Relaxed crystal structures

Sc6GeSe5 (C2/m), relaxed in PBEsol:
{"group": "C2/m", "cell": {"a": 6.624, "b": 11.477, "c": 6.623, "beta": 109.46}, "sites": [["Sc", "4i", 0.242, 0, 0.7556], ["Sc", "8j", 0.2427, 0.162, 0.2435], ["Ge", "2a", 0, 0, 0], ["Se", "2d", 0, 0.5, 0.5], ["Se", "4g", 0, 0.3338, 0], ["Se", "4h", 0, 0.1696, 0.5]]}
